Relaxed point defects in Sr6Cu3N5 (P42mc)

Each is one defect in a periodic cell, named by the atoms that it adds and removes. Nearby atoms may have rearranged, and its site needn't be the most stable one. Unless it was free, the lattice is the bulk crystal's, which may come from another functional.

One interstitial Ni atom (Cu18N30NiSr36), relaxed in r2SCAN with the lattice free:
85
Lattice="8.6809 -0.0002 0.0001 0.0002 8.6609 0.1105 -0.0002 0.2822 22.0475" pbc="T T T"
Sr 0.022 4.048 0.05
Sr 0.022 8.559 0.185
N 4.362 0.617 0.641
Sr 2.671 2.278 1.632
Sr 6.053 2.278 1.633
Sr 2.454 6.048 1.627
Sr 6.27 6.048 1.627
N 0.021 1.909 1.772
Ni 4.362 7.96 1.927
N 0.022 6.772 2.024
Cu 0.021 3.116 3.175
Cu 0.022 5.534 3.399
Cu 4.362 4.595 3.518
N 4.362 6.503 3.463
Sr 0.021 0.074 3.737
N 4.362 2.778 3.701
Sr 4.362 0.309 4.276
N 0.021 4.234 4.723
Sr 2.269 2.862 5.319
Sr 6.455 2.862 5.319
Sr 2.38 6.277 5.291
Sr 6.344 6.277 5.291
N 1.93 0.166 5.587
N 6.794 0.166 5.587
Cu 3.134 0.214 7.002
Cu 5.59 0.214 7.002
Cu 4.362 4.587 7.204
N 2.523 4.577 7.288
N 6.201 4.577 7.288
Sr 0.021 0.198 7.441
Sr 0.021 4.541 7.615
N 4.362 0.285 8.418
Sr 2.663 2.541 8.974
Sr 6.061 2.541 8.974
Sr 2.644 6.537 9.021
Sr 6.08 6.537 9.021
N 0.021 2.132 9.161
N 0.021 6.941 9.272
Cu 0.021 3.299 10.595
Cu 0.021 5.717 10.655
Cu 4.362 4.529 10.911
N 4.362 2.697 10.972
N 4.362 6.361 11.006
Sr 0.021 0.187 11.085
Sr 4.362 0.194 11.215
N 0.021 4.473 12.067
Sr 2.333 2.803 12.632
Sr 6.391 2.803 12.632
Sr 2.342 6.209 12.67
Sr 6.382 6.209 12.67
N 1.932 0.166 12.811
N 6.792 0.166 12.812
Cu 3.146 8.822 14.321
Cu 5.578 8.822 14.321
N 2.525 4.488 14.639
Cu 4.362 4.491 14.558
N 6.199 4.488 14.639
Sr 0.021 8.801 14.847
Sr 0.021 4.47 14.931
N 4.362 8.834 15.758
Sr 2.657 2.448 16.269
Sr 6.067 2.448 16.269
Sr 2.651 6.485 16.321
Sr 6.073 6.485 16.321
N 0.021 2.038 16.459
N 0.021 6.862 16.562
Cu 0.021 3.204 17.896
Cu 0.021 5.629 17.946
Cu 4.362 4.461 18.2
N 4.362 2.622 18.262
N 4.362 6.296 18.296
Sr 0.021 8.763 18.504
Sr 4.362 8.785 18.612
N 0.021 4.38 19.363
Sr 2.369 2.749 19.93
Sr 6.355 2.749 19.93
Sr 2.352 6.168 19.965
Sr 6.372 6.168 19.965
N 1.897 8.717 20.218
N 6.826 8.717 20.218
Cu 3.102 8.896 21.593
Cu 5.622 8.896 21.593
N 2.514 4.456 21.916
Cu 4.362 4.507 21.855
N 6.21 4.456 21.916
